Relaxed structures from a DFT study of the C54 TiSi2(001) / 7 atomic planes of N-terminated rock-salt TiN(111) / bcc Mo(110) junction

They can include metastable forms and reference structures, such as a clean host or a free molecule. Learned potentials proposed many of the starting structures, and made any amorphous part.

The stack (97 Mo, 72 N, 66 Si and 87 Ti atoms), relaxed in r2SCAN under constraints:
322
Lattice="8.1175 0 0 -3.7439 17.0986 0 0 0 41" pbc="T T F"
Ti 2.052 1.221 6.5
Si 4.787 1.224 6.508
Si 7.434 1.219 6.508
Si 0.773 3.667 6.508
Si 3.42 3.661 6.508
Ti 6.156 3.664 6.5
Si -0.594 6.104 6.508
Ti 2.142 6.107 6.5
Si 4.877 6.109 6.508
Ti -1.872 8.549 6.5
Si 3.51 8.547 6.508
Si 0.863 8.552 6.508
Si -0.504 10.989 6.508
Ti 2.232 10.992 6.5
Si 4.967 10.995 6.508
Ti -1.782 13.435 6.5
Si 0.953 13.437 6.508
Si 3.6 13.432 6.508
Si -3.06 15.88 6.508
Si -0.414 15.875 6.508
Ti 2.322 15.877 6.5
Ti 0 0 8.638
Si 2.735 0.003 8.63
Si 1.368 2.44 8.63
Ti 4.104 2.443 8.638
Si 6.839 2.445 8.63
Ti 0.09 4.885 8.638
Si 2.825 4.888 8.63
Si 5.472 4.883 8.63
Si -1.188 7.331 8.63
Si 1.458 7.325 8.63
Ti 4.194 7.328 8.638
Ti 0.18 9.771 8.638
Si 2.915 9.773 8.63
Si 5.562 9.768 8.63
Si -1.099 12.216 8.63
Si 1.548 12.211 8.63
Ti 4.284 12.213 8.638
Si -2.465 14.653 8.63
Ti 0.27 14.656 8.638
Si 3.005 14.659 8.63
Si 1.638 17.096 8.63
Si 4.9 8.543 10.735
Ti 2.156 8.56 10.739
Si 3.536 10.985 10.709
Si 3.689 15.839 10.691
Si 0.739 1.21 10.812
Ti 6.111 1.224 10.764
Si 3.361 1.287 10.826
Si -0.66 3.662 10.786
Si 4.808 3.702 10.755
Si 0.813 6.103 10.809
Si 3.437 6.144 10.79
Ti 6.19 6.111 10.815
Si -0.571 8.557 10.815
Ti -1.818 10.962 10.766
Si -0.448 13.406 10.784
Si 5.059 13.374 10.752
Ti 2.273 13.453 10.773
Ti -1.724 15.89 10.755
Si 1.022 15.899 10.752
Ti 2.082 3.677 10.88
Si 0.869 10.964 10.863
Si 5.467 2.588 12.831
Ti 4.161 9.794 12.816
Si 2.926 12.123 12.82
Ti 4.432 14.643 12.789
Si -0.891 14.761 12.811
Si 3.097 16.931 12.78
Ti 4.146 0.065 12.905
Ti 4.133 4.892 12.913
Si 2.823 7.34 12.851
Si 5.484 12.021 12.878
Si 1.753 14.768 12.939
Si -2.429 17.077 12.939
Ti 0.006 2.415 12.953
Si 6.88 4.773 12.974
Ti 0.049 7.254 12.954
Si 5.423 7.5 12.964
Si -1.238 9.684 12.974
Si 1.501 9.677 13.012
Ti 0.159 12.183 12.981
Si 2.762 2.435 13.086
Si 1.424 4.947 13.133
Si -2.054 13.65 14.467
Si 6.287 1.098 14.68
Si 5.654 5.926 14.683
Si 3.065 13.737 14.701
Si 0.426 15.687 14.746
Si 0.401 3.484 15.145
Si 3.008 5.273 15.09
Ti 2.299 11.162 15.115
Ti 4.19 16.123 15.132
Ti 2.009 0.975 15.187
Ti 4.336 2.75 15.239
Ti 0.134 9.287 15.198
Si 4.653 10.009 15.186
Si 0.583 6.487 15.348
Si -0.379 12.042 15.426
N 2.284 6.581 16.111
N 6.651 0.249 16.238
N 4.129 11.404 16.25
N -1.599 13.321 16.154
N 0.197 4.916 16.257
N -1.008 10.624 16.32
N 3.473 14.507 16.261
N -2.341 16.436 16.276
N 3.637 1.237 16.35
N 0.823 2.232 16.36
N 5.931 3.057 16.443
N 3.145 4.046 16.366
N 5.43 5.915 16.409
N -0.341 7.687 16.385
N 4.78 8.779 16.411
N 1.749 9.644 16.358
N 1.08 12.444 16.384
N 0.553 15.374 16.391
Ti 2.916 12.804 17.354
Ti 0.21 0.572 17.537
Ti 5.387 1.416 17.51
Ti 4.232 7.185 17.476
Ti -1.619 8.991 17.501
Ti 3.43 9.928 17.549
Ti -2.381 11.808 17.472
Ti 0.053 13.799 17.54
Ti -2.894 14.801 17.468
Ti 2.284 15.721 17.493
Ti -0.686 16.721 17.453
Ti 2.518 2.467 17.631
Ti -0.557 3.327 17.589
Ti 4.844 4.305 17.589
Ti -1.054 6.209 17.604
Ti 1.322 8.077 17.581
Ti 1.93 5.182 17.671
Ti 0.652 10.886 17.661
N 4.647 13.143 18.635
N 5.285 10.28 18.735
N 2.385 11.273 18.737
N -0.59 12.196 18.712
N 1.744 14.098 18.675
N -1.185 15.054 18.682
N 4.024 16.016 18.68
N 1.094 16.95 18.73
N 1.925 0.827 18.763
N 7.114 1.768 18.787
N 4.239 2.711 18.802
N 1.29 3.655 18.826
N 6.541 4.612 18.823
N 3.635 5.565 18.789
N 0.732 6.469 18.795
N 5.906 7.439 18.76
N 3.027 8.353 18.769
N 0.083 9.304 18.78
Ti 6.59 0.162 19.941
Ti 4.741 8.701 19.93
Ti 4.089 11.573 19.932
Ti 1.176 12.511 19.93
Ti -1.752 13.431 19.919
Ti 3.451 14.392 19.87
Ti 0.513 15.37 19.921
Ti -2.384 16.287 19.918
Ti 3.659 1.09 19.966
Ti 0.768 2.063 19.989
Ti 5.915 3.01 20.012
Ti 3.036 3.965 20.038
Ti 0.153 4.906 20.032
Ti 5.324 5.835 19.99
Ti 2.445 6.815 19.993
Ti -0.453 7.745 19.995
Ti 1.83 9.625 19.961
Ti -1.099 10.621 19.967
N 0.182 0.462 21.227
N 5.392 1.402 21.243
N 4.187 7.12 21.249
N 1.279 8.08 21.229
N -1.655 9.013 21.214
N 3.552 9.97 21.197
N 0.635 10.926 21.188
N -2.305 11.869 21.157
N 2.905 12.829 21.16
N -0.018 13.774 21.15
N -2.95 14.726 21.154
N 2.266 15.666 21.17
N -0.643 16.611 21.19
N 2.462 2.355 21.252
N -0.421 3.308 21.287
N 4.798 4.265 21.278
N 1.89 5.214 21.284
N -1.027 6.159 21.273
Ti -0.589 12.214 22.345
Ti 4.649 13.142 22.33
Ti 1.713 14.07 22.347
Ti -1.191 15.024 22.342
Ti 5.942 7.429 22.443
Ti 3.021 8.388 22.433
Ti 0.09 9.356 22.387
Ti 5.294 10.317 22.368
Ti 2.359 11.258 22.362
Ti 3.994 15.967 22.39
Ti 1.091 16.917 22.415
Ti 1.934 0.747 22.457
Ti 7.148 1.758 22.546
Ti 4.217 2.67 22.459
Ti 3.643 5.51 22.464
Ti 0.749 6.51 22.475
Ti 1.289 3.615 22.566
Ti 6.636 4.558 22.586
N 6.513 0.08 23.647
N 0.73 1.962 23.648
N 5.912 2.967 23.636
N -0.405 7.806 23.647
N 4.761 8.745 23.624
N 1.822 9.689 23.61
N -1.11 10.622 23.599
N 4.062 11.56 23.589
N 1.114 12.491 23.591
N -1.818 13.43 23.595
N 3.375 14.349 23.59
N 0.465 15.284 23.601
N -2.431 16.213 23.604
N 3.633 1.033 23.661
N 3.072 3.918 23.714
N 0.147 4.892 23.693
N 5.405 5.872 23.707
N 2.522 6.812 23.709
Mo 1.801 5.265 24.836
Mo 0.068 0.373 24.866
Mo 5.303 1.425 24.855
Mo 2.373 2.335 24.864
Mo 4.764 4.319 24.887
Mo -0.957 6.275 24.899
Mo 1.367 8.158 24.929
Mo -1.617 9.066 24.892
Mo 3.559 9.997 24.888
Mo 0.603 10.93 24.894
Mo -2.345 11.85 24.877
Mo 2.814 12.768 24.871
Mo -0.135 13.701 24.874
Mo -3.081 14.658 24.873
Mo 2.134 15.577 24.882
Mo -0.769 16.536 24.87
Mo 4.298 7.233 24.969
Mo -0.017 1.829 27.12
Mo -0.041 8.65 27.15
Mo 5.079 9.511 27.148
Mo 2.082 10.379 27.135
Mo -0.91 11.232 27.136
Mo 4.218 12.1 27.138
Mo 1.222 12.962 27.146
Mo 6.127 0.113 27.178
Mo 3.071 0.943 27.204
Mo 5.035 2.67 27.233
Mo 1.974 3.516 27.203
Mo 7.049 4.364 27.163
Mo 3.939 5.235 27.217
Mo 0.912 6.084 27.204
Mo 5.987 6.927 27.186
Mo 2.97 7.796 27.18
Mo -1.777 13.812 27.158
Mo 3.336 14.659 27.178
Mo 0.322 15.5 27.194
Mo -2.699 16.346 27.207
Mo 4.511 0.518 29.431
Mo 1.474 1.39 29.42
Mo 6.556 2.229 29.428
Mo 3.519 3.099 29.435
Mo 0.474 3.954 29.418
Mo 5.574 4.803 29.411
Mo 2.517 5.672 29.443
Mo -0.519 6.521 29.42
Mo 4.568 7.375 29.43
Mo 1.538 8.236 29.419
Mo -1.482 9.079 29.408
Mo 3.618 9.935 29.402
Mo 0.601 10.786 29.396
Mo -2.414 11.641 29.4
Mo 2.688 12.491 29.401
Mo -0.329 13.341 29.407
Mo 4.769 14.196 29.414
Mo 1.748 15.051 29.42
Mo -1.282 15.904 29.425
Mo 3.803 16.776 29.413
Mo 5.998 0.1 31.649
Mo 2.97 0.955 31.649
Mo -0.058 1.81 31.649
Mo 5.031 2.665 31.649
Mo 2.002 3.52 31.649
Mo 7.092 4.375 31.649
Mo 4.063 5.23 31.649
Mo 1.035 6.085 31.649
Mo 6.124 6.939 31.649
Mo 3.096 7.794 31.649
Mo 0.067 8.649 31.649
Mo 5.157 9.504 31.649
Mo 2.128 10.359 31.649
Mo -0.9 11.214 31.649
Mo 4.189 12.069 31.649
Mo 1.161 12.924 31.649
Mo -1.867 13.779 31.649
Mo 3.222 14.634 31.649
Mo 0.193 15.489 31.649
Mo -2.835 16.344 31.649
Mo 4.484 0.527 33.89
Mo 1.456 1.382 33.89
Mo 6.545 2.237 33.89
Mo 3.517 3.092 33.89
Mo 0.488 3.947 33.89
Mo 5.577 4.802 33.89
Mo 2.549 5.657 33.89
Mo -0.479 6.512 33.89
Mo 4.61 7.367 33.89
Mo 1.582 8.222 33.89
Mo -1.447 9.077 33.89
Mo 3.642 9.932 33.89
Mo 0.614 10.787 33.89
Mo -2.414 11.642 33.89
Mo 2.675 12.497 33.89
Mo -0.353 13.351 33.89
Mo 4.736 14.206 33.89
Mo 1.708 15.061 33.89
Mo -1.321 15.916 33.89
Mo 3.768 16.771 33.89

One of the parted halves (70 Si and 35 Ti atoms), relaxed in r2SCAN with the first 42 atoms held:
105
Lattice="8.1175 0 0 -3.7439 17.0986 0 0 0 41" pbc="T T F"
Ti 2.052 1.221 6.5
Si 4.787 1.224 6.508
Si 7.434 1.219 6.508
Si 0.773 3.667 6.508
Si 3.42 3.661 6.508
Ti 6.156 3.664 6.5
Si -0.594 6.104 6.508
Ti 2.142 6.107 6.5
Si 4.877 6.109 6.508
Ti -1.872 8.549 6.5
Si 3.51 8.547 6.508
Si 0.863 8.552 6.508
Si -0.504 10.989 6.508
Ti 2.232 10.992 6.5
Si 4.967 10.995 6.508
Ti -1.782 13.435 6.5
Si 0.953 13.437 6.508
Si 3.6 13.432 6.508
Si -3.06 15.88 6.508
Si -0.414 15.875 6.508
Ti 2.322 15.877 6.5
Ti 0 0 8.638
Si 2.735 0.003 8.63
Si 1.368 2.44 8.63
Ti 4.104 2.443 8.638
Si 6.839 2.445 8.63
Ti 0.09 4.885 8.638
Si 2.825 4.888 8.63
Si 5.472 4.883 8.63
Si -1.188 7.331 8.63
Si 1.458 7.325 8.63
Ti 4.194 7.328 8.638
Ti 0.18 9.771 8.638
Si 2.915 9.773 8.63
Si 5.562 9.768 8.63
Si -1.099 12.216 8.63
Si 1.548 12.211 8.63
Ti 4.284 12.213 8.638
Si -2.465 14.653 8.63
Ti 0.27 14.656 8.638
Si 3.005 14.659 8.63
Si 1.638 17.096 8.63
Ti 6.11 1.222 10.746
Ti 2.098 3.664 10.746
Ti 6.201 6.107 10.746
Ti 2.188 8.55 10.746
Ti -1.828 10.992 10.746
Ti 2.275 13.435 10.746
Ti -1.738 15.878 10.746
Si 0.734 1.24 10.769
Si 3.369 1.203 10.769
Si -0.644 3.647 10.769
Si 4.838 3.683 10.769
Si 0.824 6.125 10.768
Si 3.46 6.089 10.769
Si -0.553 8.532 10.768
Si 4.928 8.568 10.767
Si 0.912 11.011 10.767
Si 3.55 10.974 10.767
Si -0.465 13.417 10.768
Si 5.017 13.453 10.769
Si 1.003 15.895 10.769
Si 3.639 15.859 10.768
Si 6.778 0.002 12.864
Si 2.767 2.447 12.865
Si 5.442 2.441 12.864
Si 1.431 4.886 12.864
Si 6.874 4.891 12.864
Si 2.861 7.334 12.863
Si 5.534 7.33 12.863
Si -1.155 9.773 12.863
Si 1.517 9.772 12.862
Si -2.501 12.21 12.863
Si 2.945 12.212 12.862
Si -1.072 14.656 12.864
Si 1.602 14.651 12.864
Si -2.408 17.095 12.864
Ti 4.057 -0.001 12.964
Ti 0.046 2.444 12.964
Ti 4.152 4.888 12.963
Ti 0.138 7.33 12.961
Ti 4.239 9.772 12.959
Ti 0.222 12.213 12.96
Ti 4.325 14.655 12.962
Ti 2.05 1.222 14.938
Ti 6.158 3.666 14.938
Ti 2.147 6.111 14.941
Ti -1.869 8.552 14.945
Ti 2.23 10.992 14.946
Ti -1.788 13.433 14.943
Ti 2.316 15.876 14.939
Si 7.352 1.062 15.012
Si 4.865 1.381 15.014
Si 3.344 3.508 15.014
Si 0.856 3.827 15.012
Si -0.669 5.956 15.013
Si 4.959 6.268 15.009
Si 3.437 8.403 15.011
Si 0.945 8.704 15.006
Si -0.584 10.843 15.008
Si 5.043 11.141 15.01
Si 3.517 13.278 15.007
Si 1.027 13.584 15.013
Si -0.496 15.716 15.01
Si -2.985 16.034 15.014

One of the parted halves (70 Si and 35 Ti atoms, net moment 3.2 μB), relaxed in r2SCAN with the first 42 atoms held:
105
Lattice="8.1175 0 0 -3.7439 17.0986 0 0 0 41" pbc="T T F"
Ti 2.052 1.221 6.5
Si 4.787 1.224 6.508
Si 7.434 1.219 6.508
Si 0.773 3.667 6.508
Si 3.42 3.661 6.508
Ti 6.156 3.664 6.5
Si -0.594 6.104 6.508
Ti 2.142 6.107 6.5
Si 4.877 6.109 6.508
Ti -1.872 8.549 6.5
Si 3.51 8.547 6.508
Si 0.863 8.552 6.508
Si -0.504 10.989 6.508
Ti 2.232 10.992 6.5
Si 4.967 10.995 6.508
Ti -1.782 13.435 6.5
Si 0.953 13.437 6.508
Si 3.6 13.432 6.508
Si -3.06 15.88 6.508
Si -0.414 15.875 6.508
Ti 2.322 15.877 6.5
Ti 0 0 8.638
Si 2.735 0.003 8.63
Si 1.368 2.44 8.63
Ti 4.104 2.443 8.638
Si 6.839 2.445 8.63
Ti 0.09 4.885 8.638
Si 2.825 4.888 8.63
Si 5.472 4.883 8.63
Si -1.188 7.331 8.63
Si 1.458 7.325 8.63
Ti 4.194 7.328 8.638
Ti 0.18 9.771 8.638
Si 2.915 9.773 8.63
Si 5.562 9.768 8.63
Si -1.099 12.216 8.63
Si 1.548 12.211 8.63
Ti 4.284 12.213 8.638
Si -2.465 14.653 8.63
Ti 0.27 14.656 8.638
Si 3.005 14.659 8.63
Si 1.638 17.096 8.63
Ti 6.11 1.221 10.748
Ti 2.097 3.664 10.748
Ti 6.2 6.107 10.748
Ti 2.187 8.55 10.747
Ti -1.827 10.992 10.748
Ti 2.275 13.435 10.748
Ti -1.738 15.877 10.748
Si 0.734 1.238 10.768
Si 3.37 1.205 10.768
Si -0.644 3.647 10.768
Si 4.837 3.68 10.768
Si 0.823 6.123 10.768
Si 3.46 6.091 10.768
Si -0.554 8.533 10.768
Si 4.926 8.566 10.767
Si 0.913 11.008 10.767
Si 3.551 10.976 10.768
Si -0.464 13.419 10.767
Si 5.016 13.451 10.768
Si 1.002 15.894 10.768
Si 3.639 15.86 10.767
Si 2.766 2.444 12.868
Si 5.439 2.441 12.868
Si 1.425 4.885 12.867
Si 6.87 4.887 12.867
Si 2.858 7.332 12.867
Si 5.529 7.329 12.867
Si -1.156 9.773 12.868
Si 1.515 9.77 12.866
Si -2.498 12.213 12.867
Ti 0.224 12.213 12.95
Si 2.946 12.213 12.866
Si -1.069 14.656 12.867
Si 1.604 14.654 12.869
Si -2.41 17.096 12.868
Si 3.035 17.097 12.867
Ti 4.057 0 12.952
Ti 0.044 2.443 12.953
Ti 4.148 4.887 12.952
Ti 0.134 7.328 12.951
Ti 4.238 9.772 12.952
Ti 4.326 14.655 12.953
Ti 2.141 6.109 14.95
Si 7.359 1.071 15.006
Ti 2.052 1.22 14.95
Si 4.855 1.368 15.008
Si 3.349 3.52 15.008
Ti 6.153 3.666 14.952
Si 0.844 3.813 15.006
Si -0.667 5.961 15.007
Si 4.946 6.255 15.007
Si 3.437 8.408 15.008
Ti -1.872 8.55 14.952
Si 0.933 8.696 15.006
Si -0.572 10.847 15.008
Ti 2.23 10.993 14.951
Si 5.04 11.136 15.008
Si 3.525 13.287 15.007
Ti -1.783 13.434 14.952
Si 1.02 13.577 15.009
Si -0.485 15.728 15.006
Ti 2.318 15.877 14.954
Si -2.989 16.022 15.007

One of the parted halves (98 Mo, 72 N and 54 Ti atoms), relaxed in r2SCAN with the first 40 atoms held:
224
Lattice="8.1175 0 0 -3.7439 17.0986 0 0 0 41" pbc="T T F"
Mo 6.117 0.16 31.667
Mo 3.089 1.015 31.667
Mo 0.06 1.87 31.667
Mo 5.15 2.725 31.667
Mo 2.121 3.58 31.667
Mo -0.907 4.435 31.667
Mo 4.182 5.29 31.667
Mo 1.154 6.145 31.667
Mo 6.243 7 31.667
Mo 3.215 7.855 31.667
Mo 0.186 8.71 31.667
Mo 5.276 9.564 31.667
Mo 2.247 10.419 31.667
Mo -0.781 11.274 31.667
Mo 4.308 12.129 31.667
Mo 1.28 12.984 31.667
Mo -1.749 13.839 31.667
Mo 3.341 14.694 31.667
Mo 0.312 15.549 31.667
Mo -2.716 16.404 31.667
Mo 4.603 0.588 33.907
Mo 1.575 1.443 33.907
Mo 6.664 2.298 33.907
Mo 3.635 3.152 33.907
Mo 0.607 4.007 33.907
Mo 5.696 4.862 33.907
Mo 2.668 5.717 33.907
Mo -0.36 6.572 33.907
Mo 4.729 7.427 33.907
Mo 1.7 8.282 33.907
Mo -1.328 9.137 33.907
Mo 3.761 9.992 33.907
Mo 0.733 10.847 33.907
Mo -2.295 11.702 33.907
Mo 2.794 12.557 33.907
Mo -0.234 13.412 33.907
Mo 4.855 14.267 33.907
Mo 1.826 15.122 33.907
Mo -1.202 15.976 33.907
Mo 3.887 16.831 33.907
N 6.567 0.149 16.49
N 3.653 1.099 16.502
N 0.741 2.047 16.511
N 5.947 2.993 16.52
N 3.036 3.939 16.526
N 0.126 4.883 16.529
N 5.333 5.828 16.527
N 2.423 6.773 16.522
N -0.491 7.719 16.512
N 4.713 8.668 16.499
N 1.798 9.618 16.486
N -1.118 10.57 16.474
N 4.083 11.524 16.465
N 1.166 12.478 16.46
N -1.751 13.433 16.459
N 3.451 14.388 16.462
N 0.535 15.343 16.469
N -2.38 16.296 16.479
Ti 0.15 0.418 17.248
Ti 3.5 9.911 17.241
Ti 0.585 10.861 17.229
Ti -2.33 11.811 17.219
Ti 2.871 12.761 17.214
Ti -0.046 13.712 17.213
Ti -2.963 14.664 17.218
Ti 2.239 15.615 17.226
Ti -0.677 16.566 17.237
Ti 5.352 1.368 17.26
Ti 2.436 2.318 17.27
Ti -0.476 3.268 17.279
Ti 4.73 4.218 17.285
Ti 1.82 5.167 17.287
Ti -1.09 6.116 17.285
Ti 4.118 7.065 17.279
Ti 1.207 8.014 17.268
Ti -1.705 8.962 17.255
N 1.962 0.799 18.808
N 7.174 1.747 18.823
N 4.269 2.693 18.836
N 1.363 3.636 18.844
N 6.572 4.579 18.847
N 3.662 5.525 18.846
N 0.749 6.472 18.838
N 5.951 7.422 18.824
N 3.033 8.373 18.808
N 0.115 9.326 18.79
N 5.312 10.28 18.775
N 2.393 11.234 18.764
N -0.526 12.188 18.758
N 4.673 13.141 18.757
N 1.755 14.093 18.76
N -1.161 15.045 18.768
N 4.041 15.996 18.778
N 1.128 16.947 18.793
Ti 6.577 0.135 19.924
Ti 3.662 1.083 19.934
Ti 0.748 2.033 19.938
Ti 5.953 2.988 19.945
Ti -0.434 7.757 19.946
Ti 4.769 8.705 19.932
Ti 1.848 9.651 19.918
Ti -1.075 10.598 19.904
Ti 4.117 11.545 19.893
Ti 1.194 12.492 19.885
Ti -1.729 13.441 19.882
Ti 3.469 14.389 19.884
Ti 0.548 15.338 19.894
Ti -2.37 16.286 19.909
Ti 3.047 3.945 19.953
Ti 0.15 4.902 19.961
Ti 5.373 5.856 19.961
Ti 2.471 6.807 19.956
N 0.662 10.919 21.149
N -2.261 11.868 21.141
N 2.931 12.815 21.138
N 0.008 13.761 21.141
N -2.912 14.706 21.147
N 0.214 0.451 21.185
N 5.426 1.402 21.203
N 2.522 2.352 21.218
N -0.379 3.303 21.23
N 4.838 4.252 21.236
N 1.933 5.203 21.234
N -0.979 6.155 21.224
N 4.225 7.109 21.211
N 1.308 8.063 21.194
N -1.612 9.017 21.177
N 3.585 9.968 21.161
N 2.29 15.653 21.157
N -0.621 16.6 21.17
Ti 5.32 10.288 22.345
Ti 2.395 11.235 22.336
Ti -0.529 12.181 22.332
Ti 4.665 13.127 22.332
Ti 1.744 14.071 22.339
Ti -1.177 15.016 22.349
Ti 1.953 0.747 22.397
Ti 7.176 1.697 22.416
Ti 4.282 2.65 22.436
Ti 3.696 5.525 22.448
Ti 0.779 6.48 22.426
Ti 5.981 7.434 22.404
Ti 3.056 8.385 22.382
Ti 0.129 9.337 22.36
Ti 4.024 15.958 22.363
Ti 1.113 16.901 22.382
Ti 1.39 3.607 22.45
Ti 6.606 4.567 22.457
N 6.52 0.063 23.626
N 3.62 1.012 23.641
N 4.812 8.737 23.63
N 1.872 9.678 23.611
N -1.067 10.614 23.595
N 4.109 11.549 23.587
N 1.166 12.483 23.585
N -1.775 13.417 23.589
N 3.407 14.35 23.595
N 0.48 15.284 23.604
N -2.435 16.22 23.614
N 0.73 1.968 23.655
N 5.972 2.933 23.672
N 3.092 3.901 23.684
N 0.215 4.876 23.693
N 5.446 5.855 23.689
N 2.552 6.828 23.678
N -0.367 7.786 23.656
Mo 0.062 0.371 24.883
Mo 5.283 1.341 24.874
Mo 2.39 2.32 24.873
Mo -0.482 3.306 24.883
Mo 4.767 4.293 24.88
Mo 1.911 5.279 24.887
Mo -0.951 6.249 24.903
Mo 4.311 7.207 24.926
Mo 1.394 8.148 24.924
Mo -1.554 9.079 24.908
Mo 3.61 10.008 24.897
Mo 0.66 10.931 24.891
Mo -2.293 11.85 24.883
Mo 2.871 12.77 24.877
Mo -0.084 13.695 24.877
Mo -3.033 14.628 24.881
Mo 2.148 15.569 24.886
Mo -0.774 16.515 24.888
Mo 5.17 9.563 27.147
Mo 2.173 10.427 27.14
Mo -0.819 11.29 27.136
Mo 4.309 12.155 27.137
Mo 1.318 13.02 27.142
Mo 6.26 0.169 27.212
Mo 3.222 1.02 27.212
Mo 0.166 1.872 27.21
Mo 5.209 2.727 27.212
Mo 2.122 3.585 27.225
Mo -0.967 4.444 27.243
Mo 4.083 5.294 27.249
Mo 1.028 6.14 27.232
Mo 6.105 6.99 27.21
Mo 3.074 7.842 27.184
Mo 0.058 8.701 27.163
Mo -1.677 13.88 27.151
Mo 3.441 14.731 27.168
Mo 0.436 15.576 27.188
Mo -2.577 16.421 27.204
Mo 4.639 0.577 29.442
Mo 1.603 1.434 29.445
Mo 6.684 2.294 29.447
Mo 4.676 7.448 29.444
Mo 1.647 8.297 29.432
Mo -1.376 9.147 29.421
Mo 3.721 9.997 29.413
Mo 0.705 10.849 29.407
Mo -2.309 11.701 29.405
Mo 2.796 12.552 29.406
Mo -0.218 13.403 29.411
Mo 4.885 14.255 29.419
Mo 1.865 15.109 29.427
Mo -1.159 15.964 29.434
Mo 3.928 16.819 29.439
Mo 3.647 3.153 29.452
Mo 0.607 4.014 29.454
Mo 5.681 4.876 29.457
Mo 2.636 5.738 29.456
Mo -0.406 6.595 29.453
